Relaxed surfaces of Pd5Au7 (C2/m)

Miller indices refer to the conventional cell with roughly a = 9.0 Å, b = 4.0 Å, c = 11.3 Å, beta = 108.4°. A slab's termination, or an adsorbate's site, needn't be the most stable one. Unless it was free, the lattice is the bulk crystal's, which may come from another functional.

A (11-4) slab (28 Au and 20 Pd atoms), relaxed in RPBE:
48
Lattice="5.0318 0 0 -0.0352 17.3885 0 0 0 21.4253" pbc="T T F"
Au 2.494 1.448 7.147
Au 5.011 2.89 7.143
Au 2.509 7.214 7.081
Au 5.004 8.712 7.075
Au 2.478 10.166 7.1
Au 4.976 14.471 7.12
Au 2.472 15.923 7.121
Pd 2.514 4.336 7.199
Pd -0.004 5.796 7.204
Pd 5 11.594 7.189
Pd 2.482 13.047 7.191
Pd 4.984 17.377 7.211
Pd 0.855 1.457 9.547
Pd 3.37 2.9 9.534
Au 0.853 4.333 9.52
Au 3.34 5.811 9.528
Au 0.815 7.284 9.517
Pd 3.345 8.707 9.48
Pd 0.826 10.152 9.496
Au 3.333 11.592 9.515
Au 0.832 13.04 9.52
Pd 3.336 14.509 9.531
Au 3.361 0.021 9.571
Au 0.806 15.976 9.567
Pd 1.703 0.025 11.945
Au 4.233 1.447 11.909
Au 1.708 2.92 11.897
Au 4.195 4.398 11.905
Pd 1.678 5.831 11.892
Pd 4.193 7.275 11.878
Au 1.687 8.71 11.854
Au 4.207 10.144 11.858
Pd 1.677 11.61 11.894
Au 4.181 13.08 11.905
Au 1.68 14.527 11.91
Pd 4.187 15.968 11.93
Pd 0.02 2.935 14.221
Pd 2.534 4.395 14.226
Pd 0.029 8.742 14.214
Pd 2.531 13.073 14.234
Pd 0.013 14.525 14.236
Au 0.044 0.019 14.35
Au 2.539 1.517 14.345
Au 0.037 5.841 14.282
Au 2.554 7.283 14.279
Au 2.541 10.197 14.304
Au 0.037 11.649 14.306
Au 2.534 15.954 14.325

A (11-4) slab with CO added as an adsorbate (28 Au, 1 C, 1 O and 20 Pd atoms), relaxed in RPBE with the first 24 atoms held:
50
Lattice="5.0318 0 0 -0.0352 17.3885 0 0 0 21.4253" pbc="T T F"
Au 2.509 7.214 5.831
Au 5.004 8.712 5.825
Au 2.494 1.448 5.897
Au 5.011 2.89 5.893
Pd 2.514 4.336 5.949
Au 2.478 10.166 5.85
Pd 5 11.594 5.939
Pd 2.482 13.047 5.941
Au 4.976 14.471 5.87
Au 2.472 15.923 5.871
Pd -0.004 5.796 5.954
Pd 4.984 17.377 5.961
Pd 3.345 8.707 8.23
Pd 0.826 10.152 8.246
Au 3.361 0.021 8.321
Pd 0.855 1.457 8.297
Pd 3.37 2.9 8.284
Au 0.853 4.333 8.27
Au 3.34 5.811 8.278
Au 0.815 7.284 8.267
Au 3.333 11.592 8.265
Au 0.832 13.04 8.27
Pd 3.336 14.509 8.281
Au 0.806 15.976 8.317
Au 4.202 4.394 10.65
Pd 4.202 7.271 10.617
Au 1.691 8.707 10.593
Au 4.206 10.144 10.6
Pd 1.672 11.608 10.637
Au 4.174 13.075 10.649
Pd 1.693 0.028 10.684
Au 4.231 1.457 10.655
Au 1.692 2.929 10.678
Pd 1.701 5.807 10.661
Au 1.67 14.523 10.651
Pd 4.177 15.966 10.668
Au 0.097 5.903 12.999
Au 2.586 7.317 13.01
Pd 0.049 8.765 12.951
Au 2.553 10.211 13.048
Pd 2.53 13.07 12.976
Pd 0.007 14.512 12.979
Au 2.482 1.437 13.053
Pd 5 2.951 13.102
Pd 2.601 4.394 13.115
Au 0.041 11.652 13.054
Au 2.525 15.921 13.064
Au -0.013 17.37 13.075
C 3.776 3.622 14.562
O 3.778 3.621 15.736

A (11-4) slab with CO added as an adsorbate (28 Au, 1 C, 1 O and 20 Pd atoms), relaxed in RPBE with the first 24 atoms held:
50
Lattice="5.0318 0 0 -0.0352 17.3885 0 0 0 21.4253" pbc="T T F"
Au 2.509 7.214 5.831
Au 5.004 8.712 5.825
Au 2.494 1.448 5.897
Au 5.011 2.89 5.893
Pd 2.514 4.336 5.949
Au 2.478 10.166 5.85
Pd 5 11.594 5.939
Pd 2.482 13.047 5.941
Au 4.976 14.471 5.87
Au 2.472 15.923 5.871
Pd -0.004 5.796 5.954
Pd 4.984 17.377 5.961
Pd 3.345 8.707 8.23
Pd 0.826 10.152 8.246
Au 3.361 0.021 8.321
Pd 0.855 1.457 8.297
Pd 3.37 2.9 8.284
Au 0.853 4.333 8.27
Au 3.34 5.811 8.278
Au 0.815 7.284 8.267
Au 3.333 11.592 8.265
Au 0.832 13.04 8.27
Pd 3.336 14.509 8.281
Au 0.806 15.976 8.317
Au 4.24 1.45 10.647
Au 1.711 2.925 10.638
Au 4.194 4.4 10.649
Pd 1.673 5.83 10.632
Pd 4.185 7.271 10.622
Au 1.683 8.709 10.594
Au 4.202 10.143 10.59
Pd 1.685 11.623 10.646
Pd 1.716 0.03 10.683
Au 4.172 13.093 10.69
Au 1.684 14.53 10.655
Pd 4.21 15.952 10.698
Pd 0.023 8.718 12.949
Pd 0.035 2.946 12.963
Pd 2.545 4.398 12.971
Au 0.045 5.834 13.03
Au 2.552 7.266 13.021
Au 2.524 10.162 13.031
Au -0.015 11.573 13.018
Au 2.596 16.023 13.035
Au 0.076 0.059 13.082
Au 2.558 1.548 13.084
Pd 2.488 13.095 13.121
Pd 0.081 14.526 13.111
C 1.271 13.813 14.57
O 1.278 13.799 15.744

A (11-4) slab with CO added as an adsorbate (28 Au, 1 C, 1 O and 20 Pd atoms), relaxed in RPBE with the first 24 atoms held:
50
Lattice="5.0318 0 0 -0.0352 17.3885 0 0 0 21.4253" pbc="T T F"
Au 2.509 7.214 5.831
Au 5.004 8.712 5.825
Au 2.494 1.448 5.897
Au 5.011 2.89 5.893
Pd 2.514 4.336 5.949
Au 2.478 10.166 5.85
Pd 5 11.594 5.939
Pd 2.482 13.047 5.941
Au 4.976 14.471 5.87
Au 2.472 15.923 5.871
Pd -0.004 5.796 5.954
Pd 4.984 17.377 5.961
Pd 3.345 8.707 8.23
Pd 0.826 10.152 8.246
Au 3.361 0.021 8.321
Pd 0.855 1.457 8.297
Pd 3.37 2.9 8.284
Au 0.853 4.333 8.27
Au 3.34 5.811 8.278
Au 0.815 7.284 8.267
Au 3.333 11.592 8.265
Au 0.832 13.04 8.27
Pd 3.336 14.509 8.281
Au 0.806 15.976 8.317
Au 4.226 1.442 10.644
Au 1.702 2.918 10.638
Au 4.187 4.398 10.647
Pd 1.67 5.825 10.633
Pd 4.185 7.267 10.621
Au 1.683 8.703 10.596
Au 4.202 10.14 10.594
Pd 1.679 11.609 10.632
Pd 1.704 0.02 10.682
Au 4.178 13.089 10.669
Au 1.656 14.521 10.683
Pd 4.194 15.938 10.699
Pd 0.017 2.942 12.959
Pd 2.532 4.393 12.97
Au 0.037 5.83 13.029
Au 2.552 7.264 13.022
Pd 0.027 8.716 12.95
Au 2.537 10.162 13.039
Au 0.032 11.586 13.029
Pd 2.52 13.034 12.985
Au 2.52 15.998 13.045
Au 0.038 0.064 13.075
Au 2.537 1.537 13.087
Pd -0.014 14.522 13.13
C -0.013 14.309 15.013
O -0.016 14.218 16.163

A (11-4) slab with CO2H added as an adsorbate (28 Au, 1 C, 1 H, 2 O and 20 Pd atoms), relaxed in RPBE with the first 24 atoms held:
52
Lattice="5.0318 0 0 -0.0352 17.3885 0 0 0 21.4253" pbc="T T F"
Au 2.509 7.214 5.831
Au 5.004 8.712 5.825
Au 2.494 1.448 5.897
Au 5.011 2.89 5.893
Pd 2.514 4.336 5.949
Au 2.478 10.166 5.85
Pd 5 11.594 5.939
Pd 2.482 13.047 5.941
Au 4.976 14.471 5.87
Au 2.472 15.923 5.871
Pd -0.004 5.796 5.954
Pd 4.984 17.377 5.961
Pd 3.345 8.707 8.23
Pd 0.826 10.152 8.246
Au 3.361 0.021 8.321
Pd 0.855 1.457 8.297
Pd 3.37 2.9 8.284
Au 0.853 4.333 8.27
Au 3.34 5.811 8.278
Au 0.815 7.284 8.267
Au 3.333 11.592 8.265
Au 0.832 13.04 8.27
Pd 3.336 14.509 8.281
Au 0.806 15.976 8.317
Pd 1.683 5.826 10.632
Pd 4.196 7.265 10.621
Au 1.689 8.71 10.596
Au 4.205 10.143 10.602
Pd 1.674 11.611 10.637
Pd 1.702 0.026 10.678
Au 4.243 1.469 10.668
Au 1.685 2.925 10.661
Au 4.207 4.38 10.667
Au 4.178 13.08 10.65
Au 1.677 14.527 10.652
Pd 4.186 15.977 10.671
Au 2.535 1.483 13.04
Pd 2.554 4.401 12.957
Au 0.054 5.867 13.021
Au 2.567 7.297 13.012
Pd 0.038 8.751 12.951
Au 2.547 10.205 13.046
Pd 2.534 13.072 12.977
Pd 0.017 14.528 12.977
Au 0.042 0.011 13.084
Au 0.041 11.654 13.05
Au 2.537 15.938 13.058
Pd 0.038 2.964 13.224
C 4.852 3.121 15.216
H 1.739 3.072 15.521
O 3.728 3.21 15.68
O 0.891 3.116 16.018

A (11-4) slab with CO2H added as an adsorbate (28 Au, 1 C, 1 H, 2 O and 20 Pd atoms), relaxed in RPBE with the first 24 atoms held:
52
Lattice="5.0318 0 0 -0.0352 17.3885 0 0 0 21.4253" pbc="T T F"
Au 2.509 7.214 5.831
Au 5.004 8.712 5.825
Au 2.494 1.448 5.897
Au 5.011 2.89 5.893
Pd 2.514 4.336 5.949
Au 2.478 10.166 5.85
Pd 5 11.594 5.939
Pd 2.482 13.047 5.941
Au 4.976 14.471 5.87
Au 2.472 15.923 5.871
Pd -0.004 5.796 5.954
Pd 4.984 17.377 5.961
Pd 3.345 8.707 8.23
Pd 0.826 10.152 8.246
Au 3.361 0.021 8.321
Pd 0.855 1.457 8.297
Pd 3.37 2.9 8.284
Au 0.853 4.333 8.27
Au 3.34 5.811 8.278
Au 0.815 7.284 8.267
Au 3.333 11.592 8.265
Au 0.832 13.04 8.27
Pd 3.336 14.509 8.281
Au 0.806 15.976 8.317
Au 4.229 1.443 10.647
Pd 4.195 7.271 10.616
Au 1.691 8.703 10.596
Au 4.207 10.143 10.601
Pd 1.674 11.608 10.636
Pd 1.699 0.022 10.689
Au 1.713 2.923 10.652
Au 4.183 4.395 10.663
Pd 1.698 5.801 10.66
Au 4.179 13.076 10.651
Au 1.675 14.522 10.654
Pd 4.184 15.964 10.672
Pd 0.033 2.926 12.938
Au 0.064 5.878 12.98
Au 2.573 7.297 13.017
Pd 0.04 8.76 12.951
Au 2.548 10.204 13.043
Pd 2.536 13.068 12.979
Pd 0.015 14.52 12.981
Au 0.042 0.001 13.084
Au 2.536 1.484 13.074
Au 0.043 11.654 13.055
Au 2.535 15.938 13.065
Pd 2.538 4.369 13.193
C 2.796 4.207 15.177
H 0.888 4.238 15.506
O 3.931 4.149 15.622
O 1.74 4.21 15.996

A (310) slab (28 Au and 20 Pd atoms), relaxed in RPBE:
48
Lattice="7.6637 0 0 2.2243 11.431 0 0 0 21.4241" pbc="T T F"
Au 6.056 0.291 7.135
Au 3.833 2.243 7.108
Au 6.593 3.175 7.121
Au 7.165 6.017 7.121
Au 2.224 6.971 7.093
Au 4.952 7.949 7.094
Au 5.518 10.78 7.133
Pd 1.119 1.266 7.224
Pd 1.677 4.134 7.2
Pd 4.424 5.091 7.192
Pd 7.701 8.88 7.189
Pd 2.79 9.841 7.199
Pd 5.513 1.908 9.507
Au 0.583 2.884 9.525
Au 3.33 3.82 9.535
Pd 6.079 4.772 9.515
Pd 1.155 5.732 9.515
Au 3.895 6.651 9.54
Au 6.623 7.62 9.528
Au 1.697 8.586 9.514
Pd 4.448 9.519 9.524
Pd 7.186 10.478 9.523
Au 2.255 11.41 9.549
Au 2.782 0.932 9.555
Au 4.435 0.634 11.889
Au 7.182 1.57 11.899
Pd 2.252 2.546 11.917
Au 4.983 3.522 11.87
Au 7.734 4.475 11.875
Pd 2.803 5.407 11.901
Pd 5.541 6.366 11.9
Au 8.292 7.299 11.91
Au 3.366 8.266 11.896
Au 6.094 9.234 11.884
Pd 8.834 10.153 11.91
Pd 3.91 11.114 11.909
Pd 6.088 0.32 14.225
Pd 6.646 3.188 14.2
Pd 7.199 6.045 14.225
Pd 2.288 7.005 14.235
Pd 5.566 10.794 14.232
Au 1.172 1.279 14.303
Au 3.932 2.211 14.317
Au 1.709 4.163 14.289
Au 4.471 5.105 14.292
Au 5.037 7.936 14.33
Au 7.765 8.914 14.332
Au 2.824 9.868 14.304

A (310) slab with CO added as an adsorbate (28 Au, 1 C, 1 O and 20 Pd atoms), relaxed in RPBE with the first 24 atoms held:
50
Lattice="7.6637 0 0 2.2243 11.431 0 0 0 21.4241" pbc="T T F"
Au 2.224 6.971 5.843
Au 4.952 7.949 5.844
Au 6.056 0.291 5.885
Au 3.833 2.243 5.858
Au 6.593 3.175 5.871
Pd 1.677 4.134 5.95
Pd 4.424 5.091 5.942
Au 7.165 6.017 5.871
Pd 7.701 8.88 5.939
Pd 2.79 9.841 5.949
Au 5.518 10.78 5.883
Pd 1.119 1.266 5.974
Au 2.782 0.932 8.305
Pd 5.513 1.908 8.257
Au 0.583 2.884 8.275
Au 3.33 3.82 8.285
Pd 6.079 4.772 8.265
Pd 1.155 5.732 8.265
Au 3.895 6.651 8.29
Au 6.623 7.62 8.278
Au 1.697 8.586 8.264
Pd 4.448 9.519 8.274
Pd 7.186 10.478 8.273
Au 2.255 11.41 8.299
Au 4.429 0.626 10.64
Au 7.165 1.567 10.64
Au 4.982 3.521 10.622
Au 7.709 4.454 10.645
Pd 2.787 5.395 10.643
Pd 5.534 6.358 10.642
Au 3.354 8.259 10.64
Au 6.085 9.223 10.625
Pd 3.897 11.102 10.645
Pd 2.24 2.546 10.652
Au 8.284 7.291 10.653
Pd 8.81 10.166 10.691
Au 1.2 1.252 13.012
Au 3.848 2.236 13.028
Au 1.688 4.181 13.034
Au 4.451 5.12 13.023
Pd 7.175 6.027 12.963
Pd 2.263 7.002 12.977
Au 2.811 9.843 13.042
Pd 5.553 10.767 12.954
Pd 6.089 0.367 13.1
Pd 6.622 3.15 13.113
Au 5.024 7.927 13.076
Au 7.748 8.91 13.072
C 6.294 1.76 14.543
O 6.282 1.767 15.717

A (310) slab with CO added as an adsorbate (28 Au, 1 C, 1 O and 20 Pd atoms), relaxed in RPBE with the first 24 atoms held:
50
Lattice="7.6637 0 0 2.2243 11.431 0 0 0 21.4241" pbc="T T F"
Au 2.224 6.971 5.843
Au 4.952 7.949 5.844
Au 6.056 0.291 5.885
Au 3.833 2.243 5.858
Au 6.593 3.175 5.871
Pd 1.677 4.134 5.95
Pd 4.424 5.091 5.942
Au 7.165 6.017 5.871
Pd 7.701 8.88 5.939
Pd 2.79 9.841 5.949
Au 5.518 10.78 5.883
Pd 1.119 1.266 5.974
Au 2.782 0.932 8.305
Pd 5.513 1.908 8.257
Au 0.583 2.884 8.275
Au 3.33 3.82 8.285
Pd 6.079 4.772 8.265
Pd 1.155 5.732 8.265
Au 3.895 6.651 8.29
Au 6.623 7.62 8.278
Au 1.697 8.586 8.264
Pd 4.448 9.519 8.274
Pd 7.186 10.478 8.273
Au 2.255 11.41 8.299
Au 4.426 0.631 10.63
Au 7.174 1.571 10.64
Au 4.974 3.521 10.613
Au 7.722 4.485 10.635
Pd 2.796 5.411 10.641
Au 3.354 8.259 10.64
Au 6.082 9.23 10.626
Pd 2.239 2.543 10.658
Pd 5.56 6.36 10.683
Au 8.274 7.286 10.677
Pd 8.825 10.145 10.651
Pd 3.898 11.11 10.653
Pd 6.617 3.158 12.939
Pd 6.071 0.326 12.961
Au 1.716 4.123 13.009
Au 4.431 5.099 13.021
Pd 2.282 7.024 12.986
Pd 5.545 10.804 12.971
Au 1.151 1.27 13.051
Au 3.915 2.196 13.06
Pd 7.178 6.042 13.118
Au 4.996 7.967 13.065
Au 7.742 8.951 13.064
Au 2.802 9.88 13.053
C 7.424 5.916 14.994
O 7.513 5.862 16.142

A (310) slab with CO2H added as an adsorbate (28 Au, 1 C, 1 H, 2 O and 20 Pd atoms), relaxed in RPBE with the first 24 atoms held:
52
Lattice="7.6637 0 0 2.2243 11.431 0 0 0 21.4241" pbc="T T F"
Au 2.224 6.971 5.843
Au 4.952 7.949 5.844
Au 6.056 0.291 5.885
Au 3.833 2.243 5.858
Au 6.593 3.175 5.871
Pd 1.677 4.134 5.95
Pd 4.424 5.091 5.942
Au 7.165 6.017 5.871
Pd 7.701 8.88 5.939
Pd 2.79 9.841 5.949
Au 5.518 10.78 5.883
Pd 1.119 1.266 5.974
Au 2.782 0.932 8.305
Pd 5.513 1.908 8.257
Au 0.583 2.884 8.275
Au 3.33 3.82 8.285
Pd 6.079 4.772 8.265
Pd 1.155 5.732 8.265
Au 3.895 6.651 8.29
Au 6.623 7.62 8.278
Au 1.697 8.586 8.264
Pd 4.448 9.519 8.274
Pd 7.186 10.478 8.273
Au 2.255 11.41 8.299
Au 4.426 0.626 10.631
Au 7.172 1.569 10.647
Au 4.977 3.515 10.616
Au 7.722 4.48 10.635
Pd 2.792 5.404 10.638
Au 3.359 8.259 10.642
Au 6.084 9.225 10.627
Pd 2.239 2.541 10.661
Pd 5.553 6.359 10.671
Au 8.277 7.279 10.673
Pd 8.825 10.143 10.65
Pd 3.899 11.106 10.653
Pd 6.074 0.308 12.963
Au 1.159 1.264 13.045
Au 3.918 2.19 13.05
Pd 6.63 3.179 12.95
Au 1.713 4.139 13.017
Au 4.435 5.107 13.007
Pd 2.26 7.008 12.978
Au 2.808 9.861 13.049
Pd 5.548 10.781 12.969
Au 5.015 7.936 13.078
Au 7.748 8.918 13.068
Pd 7.193 6.017 13.183
C 7.253 5.757 15.178
H 7.976 7.51 15.267
O 6.863 4.734 15.686
O 7.734 6.795 15.899
